Relaxed structures: amorphous Sr0.6Y0.4O1.2 on GaN

The learned potential PET-MAD made the insulator by melting and quenching. DFT then relaxed each cell, the stacks only partly.

A periodic stack with two interfaces, and hydrogen caps where the channel is cut (Ga120H18N120O63Sr27Y18), relaxed in r2SCAN:
366
Lattice="9.5674 5.5237 0 -9.5674 5.5237 0 0 0 49.2727" pbc="T T T"
Ga -4.928 2.904 0.029
Ga -3.173 5.534 0.026
Ga -6.321 5.308 0.109
N -3.265 1.914 0.533
N -6.347 7.25 0.543
Ga 1.607 8.267 0.501
N 0.032 1.856 0.579
N -1.567 4.592 0.603
N 1.613 4.591 0.578
N 4.784 4.587 0.571
N 7.989 4.672 0.605
N -3.106 7.391 0.637
N 3.207 7.343 0.713
N -0.002 7.351 0.669
N -4.694 4.63 0.809
N 1.587 10.118 0.754
Ga -3.193 1.855 2.536
Ga 0.006 1.852 2.536
Ga 1.596 4.599 2.535
Ga 4.786 4.6 2.54
Ga -6.377 7.358 2.541
Ga -1.592 4.595 2.553
Ga 7.973 4.613 2.556
Ga -0.035 7.343 2.633
Ga -3.18 7.369 2.573
Ga -7.981 4.633 2.686
Ga -4.766 4.609 2.683
Ga 3.221 7.341 2.663
N 0 0 3.237
N -4.784 2.762 3.237
N -1.595 2.762 3.237
N 1.595 2.762 3.237
N 4.784 2.762 3.237
N -6.378 5.524 3.237
N -3.189 5.524 3.237
N 0 5.524 3.237
N 3.189 5.524 3.237
N 6.378 5.524 3.237
N -1.595 8.286 3.237
N 1.595 8.286 3.237
Ga 0 0 5.194
Ga -4.784 2.762 5.194
Ga -1.595 2.762 5.194
Ga 1.595 2.762 5.194
Ga 4.784 2.762 5.194
Ga -6.378 5.524 5.194
Ga -3.189 5.524 5.194
Ga 0 5.524 5.194
Ga 3.189 5.524 5.194
Ga 6.378 5.524 5.194
Ga -1.595 8.286 5.194
Ga 1.595 8.286 5.194
N -3.189 1.841 5.835
N 0 1.841 5.835
N 3.189 1.841 5.835
N -7.973 4.603 5.835
N -4.784 4.603 5.835
N -1.595 4.603 5.835
N 1.595 4.603 5.835
N 4.784 4.603 5.835
N 7.973 4.603 5.835
N -3.189 7.365 5.835
N 0 7.365 5.835
N 3.189 7.365 5.835
Ga -3.189 1.841 7.792
Ga 0 1.841 7.792
Ga 3.189 1.841 7.792
Ga -7.973 4.603 7.792
Ga -4.784 4.603 7.792
Ga -1.595 4.603 7.792
Ga 1.595 4.603 7.792
Ga 4.784 4.603 7.792
Ga 7.973 4.603 7.792
Ga -3.189 7.365 7.792
Ga 0 7.365 7.792
Ga 3.189 7.365 7.792
N 0 0 8.432
N -4.784 2.762 8.432
N -1.595 2.762 8.432
N 1.595 2.762 8.432
N 4.784 2.762 8.432
N -6.378 5.524 8.432
N -3.189 5.524 8.432
N 0 5.524 8.432
N 3.189 5.524 8.432
N 6.378 5.524 8.432
N -1.595 8.286 8.432
N 1.595 8.286 8.432
Ga 0 0 10.389
Ga -4.784 2.762 10.389
Ga -1.595 2.762 10.389
Ga 1.595 2.762 10.389
Ga 4.784 2.762 10.389
Ga -6.378 5.524 10.389
Ga -3.189 5.524 10.389
Ga 0 5.524 10.389
Ga 3.189 5.524 10.389
Ga 6.378 5.524 10.389
Ga -1.595 8.286 10.389
Ga 1.595 8.286 10.389
N -3.189 1.841 11.029
N 0 1.841 11.029
N 3.189 1.841 11.029
N -7.973 4.603 11.029
N -4.784 4.603 11.029
N -1.595 4.603 11.029
N 1.595 4.603 11.029
N 4.784 4.603 11.029
N 7.973 4.603 11.029
N -3.189 7.365 11.029
N 0 7.365 11.029
N 3.189 7.365 11.029
H -3.189 1.841 12.049
H 0 1.841 12.049
H 3.189 1.841 12.049
H -7.973 4.603 12.049
H -1.595 4.603 12.049
H 4.784 4.603 12.049
H -3.189 7.365 12.049
H 0 7.365 12.049
H 3.189 7.365 12.049
H -3.189 1.841 16.009
H 0 1.841 16.009
H 3.189 1.841 16.009
H -7.973 4.603 16.009
H -1.595 4.603 16.009
H 4.784 4.603 16.009
H -3.189 7.365 16.009
H 0 7.365 16.009
H 3.189 7.365 16.009
N -3.189 1.841 17.029
N 0 1.841 17.029
N 3.189 1.841 17.029
N -7.973 4.603 17.029
N -4.784 4.603 17.029
N -1.595 4.603 17.029
N 1.595 4.603 17.029
N 4.784 4.603 17.029
N 7.973 4.603 17.029
N -3.189 7.365 17.029
N 0 7.365 17.029
N 3.189 7.365 17.029
Ga 0 0 17.669
Ga -4.784 2.762 17.669
Ga -1.595 2.762 17.669
Ga 1.595 2.762 17.669
Ga 4.784 2.762 17.669
Ga -6.378 5.524 17.669
Ga -3.189 5.524 17.669
Ga 0 5.524 17.669
Ga 3.189 5.524 17.669
Ga 6.378 5.524 17.669
Ga -1.595 8.286 17.669
Ga 1.595 8.286 17.669
N 0 0 19.626
N -4.784 2.762 19.626
N -1.595 2.762 19.626
N 1.595 2.762 19.626
N 4.784 2.762 19.626
N -6.378 5.524 19.626
N -3.189 5.524 19.626
N 0 5.524 19.626
N 3.189 5.524 19.626
N 6.378 5.524 19.626
N -1.595 8.286 19.626
N 1.595 8.286 19.626
Ga -3.189 1.841 20.266
Ga 0 1.841 20.266
Ga 3.189 1.841 20.266
Ga -7.973 4.603 20.266
Ga -4.784 4.603 20.266
Ga -1.595 4.603 20.266
Ga 1.595 4.603 20.266
Ga 4.784 4.603 20.266
Ga 7.973 4.603 20.266
Ga -3.189 7.365 20.266
Ga 0 7.365 20.266
Ga 3.189 7.365 20.266
N -3.189 1.841 22.223
N 0 1.841 22.223
N 3.189 1.841 22.223
N -7.973 4.603 22.223
N -4.784 4.603 22.223
N -1.595 4.603 22.223
N 1.595 4.603 22.223
N 4.784 4.603 22.223
N 7.973 4.603 22.223
N -3.189 7.365 22.223
N 0 7.365 22.223
N 3.189 7.365 22.223
Ga 0 0 22.863
Ga -4.784 2.762 22.863
Ga -1.595 2.762 22.863
Ga 1.595 2.762 22.863
Ga 4.784 2.762 22.863
Ga -6.378 5.524 22.863
Ga -3.189 5.524 22.863
Ga 0 5.524 22.863
Ga 3.189 5.524 22.863
Ga 6.378 5.524 22.863
Ga -1.595 8.286 22.863
Ga 1.595 8.286 22.863
N 0 0 24.82
N -4.784 2.762 24.82
N -1.595 2.762 24.82
N 1.595 2.762 24.82
N 4.784 2.762 24.82
N -6.378 5.524 24.82
N -3.189 5.524 24.82
N 0 5.524 24.82
N 3.189 5.524 24.82
N 6.378 5.524 24.82
N -1.595 8.286 24.82
N 1.595 8.286 24.82
Ga 0.023 1.832 25.411
Ga -4.808 4.608 25.398
Ga -1.587 4.637 25.389
Ga 6.358 7.341 25.404
Ga 3.199 1.854 25.52
Ga -7.97 4.615 25.486
Ga 1.599 4.598 25.495
Ga 4.762 4.59 25.535
Ga -3.209 7.364 25.53
Ga 0.016 7.376 25.501
Ga 3.196 7.365 25.531
Ga -1.619 10.106 25.476
N -4.903 4.615 27.292
N -1.588 4.648 27.342
N -0.036 1.832 27.354
N 1.574 4.575 27.429
N -8.016 4.699 27.434
N 6.386 7.325 27.355
N -1.71 10.015 27.412
N 3.183 1.891 27.469
N 4.71 4.578 27.486
N -3.249 7.259 27.531
N 0.089 7.388 27.453
N 3.268 7.41 27.544
Ga -1.615 2.799 27.627
Ga -4.64 2.864 28.037
Ga -3.284 5.335 27.955
Ga 9.406 5.494 27.976
Ga 1.553 2.739 28.115
Ga 0.028 5.53 28.08
Ga 6.302 5.481 28.111
Ga -6.373 5.59 28.106
Ga -1.6 8.153 28.122
Ga 1.679 8.413 28.127
Ga 3.122 5.526 28.205
Ga 4.755 2.759 28.315
O -3.484 3.831 29.409
O 9.017 5.627 29.753
O 1.259 2.432 29.909
O -0.109 5.395 29.883
O -6.2 5.69 29.941
O 6.075 5.759 29.892
O -1.488 7.755 29.9
O 2.749 5.516 30.008
O 1.828 8.81 29.952
O 4.836 2.914 30.159
Y -8.206 5.847 30.689
Sr -1.925 1.934 30.783
Y 0.523 7.377 30.917
Sr -2.393 5.591 31.022
Sr -1.964 9.651 31.216
Y 4.48 4.945 31.281
Y 1.117 4.178 31.357
Sr -5.596 3.541 31.475
O -1.042 3.811 32.022
Y -5.553 7.222 32.061
O -4.381 5.365 32.278
O 4.896 6.877 32.442
O -0.249 8.622 32.481
O 2.936 3.79 32.574
O 1.034 6.062 32.551
O -7.612 6.54 32.584
O 8.273 6.128 32.68
O 5.879 4.14 32.884
Y 6.514 6.138 33.816
Sr 2.964 6.563 33.901
Sr 0.551 10.479 33.929
O 2.763 9.005 34.021
Y -1.462 4.048 34.103
O -5.389 7.206 34.294
Sr -0.197 7.136 34.374
O -2.269 5.99 34.49
Sr -4.739 4.903 34.733
Y 2.226 2.523 34.766
Sr -3.438 8.336 34.882
O -2.798 2.597 35.029
O 0.336 3.933 35.253
O 6.503 5.105 35.734
O 1.185 0.924 35.879
O -0.382 8.962 35.854
O 2.72 6.731 36.287
Sr 2.107 9.061 36.408
Sr -0.921 2.149 36.784
O 2.824 3.095 36.771
Sr 5.196 7.119 36.818
O -5.201 3.887 37.151
Sr 1.47 4.957 37.242
Y -1.585 10.014 37.361
Y 1.918 1.488 38.018
O 7.078 6.521 38.21
O 0.314 10.744 38.528
O 0.408 3.115 38.578
O -2.39 8.691 38.82
O -5.955 6.625 39.202
Sr -4.916 4.619 39.329
O 0.8 6.305 39.93
Sr 4.845 3.027 39.993
Sr 0.97 8.951 39.977
Sr 7.877 5.872 40.314
Sr -1.564 7.061 40.388
Y 0.478 3.988 40.525
Sr 3.249 6.366 40.602
O 3.198 8.857 40.726
O 2.6 4.018 40.815
O 5.828 4.987 41.51
O -0.309 2.071 41.676
O -3.54 7.257 41.834
O -0.732 9.092 41.785
O -1.25 5.044 41.925
O 3.095 6.568 42.948
Y -2.728 9.03 43.08
Sr -6.067 3.521 43.154
Sr 2.934 4.069 43.179
Y -1.082 3.266 43.337
Sr -9.343 5.44 43.277
Y -3.117 5.651 43.339
Sr 0.505 6.837 43.344
O -3.387 3.168 43.433
Sr 5.546 6.354 43.384
O 0.824 4.459 44.121
O 7.653 5.258 44.295
O -1.975 7.33 44.294
O 4.952 4.132 44.43
O 1.401 9.075 44.378
O -4.923 5.371 44.591
O -0.188 1.892 44.892
O -1.782 4.716 45.118
Sr -3.641 3.609 46.061
Y 0.226 3.772 46.14
Y 8.325 6.087 46.267
Y -1.944 6.611 46.377
Y 4.742 4.53 46.51
Sr -5.972 6.405 46.456
Sr 1.235 8.669 46.652
O -1.523 2.619 47.316
O 1.862 2.797 47.29
O -9.116 5.351 47.431
O 6.41 5.638 47.351
O -0.13 5.653 47.364
O 3.29 5.871 47.378
O -4.604 8.156 47.406
O -1.179 8.379 47.41
O -3.472 5.512 47.495
O -6.056 3.988 47.9
Ga 1.658 2.739 49.106
Ga -1.585 2.761 49.155
Ga -9.498 5.533 49.222
Ga 0.015 5.52 49.191
Ga 3.174 5.544 49.16
Ga 6.37 5.574 49.207
Ga -4.724 8.223 49.234
Ga -1.545 8.363 49.193

A periodic stack with two interfaces, and hydrogen caps where the channel is cut (Ga120H18N120O63Sr27Y18), relaxed in r2SCAN:
366
Lattice="9.5674 5.5237 0 -9.5674 5.5237 0 0 0 49.1532" pbc="T T T"
Ga -3.305 5.316 0.04
Ga -4.621 2.931 0.116
Ga 1.538 2.756 0.35
Ga -4.78 8.274 0.313
N -3.206 7.264 0.538
N 3.295 7.352 0.488
N 1.573 4.62 0.638
N 4.809 4.61 0.599
N 0.013 7.42 0.576
N -1.652 10.088 0.578
N 1.586 10.118 0.627
N -0.015 1.778 0.671
N -3.108 1.877 0.665
N 3.167 1.88 0.697
N -1.602 4.623 0.653
N -4.92 4.683 0.824
Ga 0.003 7.386 2.533
Ga 3.2 7.37 2.514
Ga -1.604 10.119 2.53
Ga -3.17 1.842 2.587
Ga -0.029 1.816 2.615
Ga -1.591 4.599 2.583
Ga 1.592 4.63 2.61
Ga 4.791 4.633 2.586
Ga -3.162 7.34 2.579
Ga 1.591 10.121 2.556
Ga -4.802 4.614 2.685
Ga -6.38 7.348 2.666
N 0 0 3.237
N -4.784 2.762 3.237
N -1.595 2.762 3.237
N 1.595 2.762 3.237
N 4.784 2.762 3.237
N -6.378 5.524 3.237
N -3.189 5.524 3.237
N 0 5.524 3.237
N 3.189 5.524 3.237
N 6.378 5.524 3.237
N -1.595 8.286 3.237
N 1.595 8.286 3.237
Ga 0 0 5.194
Ga -4.784 2.762 5.194
Ga -1.595 2.762 5.194
Ga 1.595 2.762 5.194
Ga 4.784 2.762 5.194
Ga -6.378 5.524 5.194
Ga -3.189 5.524 5.194
Ga 0 5.524 5.194
Ga 3.189 5.524 5.194
Ga 6.378 5.524 5.194
Ga -1.595 8.286 5.194
Ga 1.595 8.286 5.194
N -3.189 1.841 5.834
N 0 1.841 5.834
N 3.189 1.841 5.834
N -7.973 4.603 5.834
N -4.784 4.603 5.834
N -1.595 4.603 5.834
N 1.595 4.603 5.834
N 4.784 4.603 5.834
N 7.973 4.603 5.834
N -3.189 7.365 5.834
N 0 7.365 5.834
N 3.189 7.365 5.834
Ga -3.189 1.841 7.791
Ga 0 1.841 7.791
Ga 3.189 1.841 7.791
Ga -7.973 4.603 7.791
Ga -4.784 4.603 7.791
Ga -1.595 4.603 7.791
Ga 1.595 4.603 7.791
Ga 4.784 4.603 7.791
Ga 7.973 4.603 7.791
Ga -3.189 7.365 7.791
Ga 0 7.365 7.791
Ga 3.189 7.365 7.791
N 0 0 8.432
N -4.784 2.762 8.432
N -1.595 2.762 8.432
N 1.595 2.762 8.432
N 4.784 2.762 8.432
N -6.378 5.524 8.432
N -3.189 5.524 8.432
N 0 5.524 8.432
N 3.189 5.524 8.432
N 6.378 5.524 8.432
N -1.595 8.286 8.432
N 1.595 8.286 8.432
Ga 0 0 10.389
Ga -4.784 2.762 10.389
Ga -1.595 2.762 10.389
Ga 1.595 2.762 10.389
Ga 4.784 2.762 10.389
Ga -6.378 5.524 10.389
Ga -3.189 5.524 10.389
Ga 0 5.524 10.389
Ga 3.189 5.524 10.389
Ga 6.378 5.524 10.389
Ga -1.595 8.286 10.389
Ga 1.595 8.286 10.389
N -3.189 1.841 11.029
N 0 1.841 11.029
N 3.189 1.841 11.029
N -7.973 4.603 11.029
N -4.784 4.603 11.029
N -1.595 4.603 11.029
N 1.595 4.603 11.029
N 4.784 4.603 11.029
N 7.973 4.603 11.029
N -3.189 7.365 11.029
N 0 7.365 11.029
N 3.189 7.365 11.029
H -3.189 1.841 12.049
H 0 1.841 12.049
H 3.189 1.841 12.049
H -7.973 4.603 12.049
H -1.595 4.603 12.049
H 4.784 4.603 12.049
H -3.189 7.365 12.049
H 0 7.365 12.049
H 3.189 7.365 12.049
H -3.189 1.841 16.009
H 0 1.841 16.009
H 3.189 1.841 16.009
H -7.973 4.603 16.009
H -1.595 4.603 16.009
H 4.784 4.603 16.009
H -3.189 7.365 16.009
H 0 7.365 16.009
H 3.189 7.365 16.009
N -3.189 1.841 17.029
N 0 1.841 17.029
N 3.189 1.841 17.029
N -7.973 4.603 17.029
N -4.784 4.603 17.029
N -1.595 4.603 17.029
N 1.595 4.603 17.029
N 4.784 4.603 17.029
N 7.973 4.603 17.029
N -3.189 7.365 17.029
N 0 7.365 17.029
N 3.189 7.365 17.029
Ga 0 0 17.669
Ga -4.784 2.762 17.669
Ga -1.595 2.762 17.669
Ga 1.595 2.762 17.669
Ga 4.784 2.762 17.669
Ga -6.378 5.524 17.669
Ga -3.189 5.524 17.669
Ga 0 5.524 17.669
Ga 3.189 5.524 17.669
Ga 6.378 5.524 17.669
Ga -1.595 8.286 17.669
Ga 1.595 8.286 17.669
N 0 0 19.626
N -4.784 2.762 19.626
N -1.595 2.762 19.626
N 1.595 2.762 19.626
N 4.784 2.762 19.626
N -6.378 5.524 19.626
N -3.189 5.524 19.626
N 0 5.524 19.626
N 3.189 5.524 19.626
N 6.378 5.524 19.626
N -1.595 8.286 19.626
N 1.595 8.286 19.626
Ga -3.189 1.841 20.266
Ga 0 1.841 20.266
Ga 3.189 1.841 20.266
Ga -7.973 4.603 20.266
Ga -4.784 4.603 20.266
Ga -1.595 4.603 20.266
Ga 1.595 4.603 20.266
Ga 4.784 4.603 20.266
Ga 7.973 4.603 20.266
Ga -3.189 7.365 20.266
Ga 0 7.365 20.266
Ga 3.189 7.365 20.266
N -3.189 1.841 22.223
N 0 1.841 22.223
N 3.189 1.841 22.223
N -7.973 4.603 22.223
N -4.784 4.603 22.223
N -1.595 4.603 22.223
N 1.595 4.603 22.223
N 4.784 4.603 22.223
N 7.973 4.603 22.223
N -3.189 7.365 22.223
N 0 7.365 22.223
N 3.189 7.365 22.223
Ga 0 0 22.863
Ga -4.784 2.762 22.863
Ga -1.595 2.762 22.863
Ga 1.595 2.762 22.863
Ga 4.784 2.762 22.863
Ga -6.378 5.524 22.863
Ga -3.189 5.524 22.863
Ga 0 5.524 22.863
Ga 3.189 5.524 22.863
Ga 6.378 5.524 22.863
Ga -1.595 8.286 22.863
Ga 1.595 8.286 22.863
N 0 0 24.82
N -4.784 2.762 24.82
N -1.595 2.762 24.82
N 1.595 2.762 24.82
N 4.784 2.762 24.82
N -6.378 5.524 24.82
N -3.189 5.524 24.82
N 0 5.524 24.82
N 3.189 5.524 24.82
N 6.378 5.524 24.82
N -1.595 8.286 24.82
N 1.595 8.286 24.82
Ga 7.953 4.602 25.449
Ga 1.61 10.106 25.442
Ga -3.184 1.841 25.508
Ga 3.191 1.841 25.526
Ga 0.014 1.862 25.452
Ga -4.818 4.607 25.452
Ga -1.583 4.583 25.459
Ga 1.577 4.605 25.475
Ga 4.789 4.581 25.484
Ga -3.176 7.39 25.463
Ga -0.002 7.364 25.494
Ga 3.206 7.379 25.47
N -3.162 1.838 27.443
N 0.092 1.854 27.399
N -1.627 4.525 27.425
N 7.94 4.649 27.398
N -4.888 4.691 27.403
N 1.545 4.662 27.442
N -3.091 7.386 27.421
N 0.002 7.351 27.418
N 3.3 7.383 27.431
N 1.574 10.034 27.384
N 3.193 1.844 27.472
N 4.757 4.51 27.457
Ga -9.55 5.517 27.737
Ga -3.221 5.517 27.74
Ga 3.194 5.527 27.842
Ga -4.678 2.865 28.135
Ga -0.092 5.543 28.134
Ga 6.32 5.52 28.15
Ga 1.624 8.189 28.121
Ga -1.538 2.664 28.163
Ga 1.654 2.82 28.192
Ga -6.548 5.562 28.198
Ga -4.732 8.166 28.212
Ga -1.503 8.362 28.155
O -4.268 3.481 29.809
O 1.827 7.732 29.847
O -1.116 2.285 29.906
O 1.838 3.223 29.941
O 6.031 5.441 29.902
O -0.616 5.528 29.907
O -7.334 5.57 29.9
O -4.401 7.558 29.913
O -1.124 8.781 29.895
Sr -3.138 1.828 31.243
Sr -6.283 3.665 31.183
Y 0.08 3.737 31.2
Sr -3.065 5.555 31.177
Y 0.074 7.328 31.178
Y -9.428 5.561 31.351
Sr -6.291 7.305 31.434
Sr -3.128 9.137 31.388
O 0.871 9.235 32.3
O 0.776 1.862 32.401
O 0.879 5.519 32.5
O -1.749 7.287 32.491
O -1.833 3.696 32.62
O -4.974 5.346 32.565
O 7.899 5.618 32.579
O 4.498 7.636 32.806
O 4.456 3.259 33.184
Sr 2.245 7.518 33.871
Sr 2.221 3.941 33.985
Y -4.256 3.798 34.075
Y -0.959 1.94 34.15
Sr -1.001 5.565 34.176
Sr -0.816 9.324 34.246
Sr 5.229 5.675 34.253
Y -4.364 7.492 34.834
O -2.964 2.072 35.161
O 0.329 3.325 35.29
O -3.223 5.64 35.25
O 3.062 5.737 35.285
O -5.882 3.506 35.365
O -0.443 0.315 35.512
O -2.947 9.001 35.515
O 0.28 7.394 35.623
O -5.763 7.595 36.552
Sr 1.299 1.247 36.93
Sr 2.638 7.647 36.891
Sr 7.259 5.863 37.031
Sr -1.629 7.441 37.056
Sr 0.907 4.804 37.195
Sr -3.479 4.144 37.262
O -1.353 5.176 37.92
Y -4.819 7.912 38.528
O -0.514 0.345 38.722
O -2.828 2.196 38.696
O 1.028 2.919 38.691
O -2.994 9.128 38.813
O -3.945 6.002 38.89
O 2.468 5.984 38.913
O 3.254 8.805 38.932
O -0.414 7.637 39.524
Y -0.871 2.367 39.656
Y -1.898 5.912 39.931
Sr 4.767 6.976 39.858
Y -1.155 9.669 39.856
Y 1.721 7.736 40.092
Sr -5.666 5.015 40.45
Sr 2.042 4.166 40.452
O 3.921 2.39 40.584
O -0.611 4.466 40.961
O 1.473 9.516 41.455
O 4.777 5.264 41.607
O -5.053 3.044 41.722
O -0.957 1.794 41.818
O -2.744 6.792 41.754
O -1.785 9.488 41.848
Y -3.862 8.713 41.85
O 1.941 6.634 42.004
Sr -0.491 7.293 42.675
Y -0.492 3.639 42.978
Sr 6.256 7.078 42.993
Sr -0.166 10.781 43.041
Y 2.808 8.622 43.111
Y 3.324 5.256 43.166
O 1.661 3.749 43.258
Sr 2.928 1.695 43.558
O 4.636 3.396 43.822
O -6.473 4.938 44.222
O 3.94 6.971 44.296
O -1.913 2.961 44.545
O 7.38 5.47 44.507
O 0.701 8.767 44.47
O -0.421 5.753 44.608
O 0.813 1.286 44.977
Sr 6.093 4.012 45.743
Y -1.253 1.221 45.96
Sr 1.156 3.979 46.042
Y -7.792 4.983 45.976
Sr -2.195 4.72 46.059
Y 0.03 7.463 46.088
Sr 4.157 7.265 46.536
O -1.843 8.092 47.133
O 3.145 5.096 47.193
O 6.296 5.978 47.25
O 1.83 8.344 47.191
O -0.878 2.955 47.348
O -0.03 5.631 47.326
O -0.066 10.868 47.281
O -6.391 5.886 47.354
O -3.728 3.905 47.825
Ga -1.54 2.809 49.043
Ga 3.182 5.436 48.986
Ga 6.401 5.605 49.033
Ga -1.627 8.266 48.961
Ga 1.655 8.308 49.034
Ga -6.424 5.557 49.103
Ga -0.035 5.565 49.12
Ga -0.022 10.977 49.076
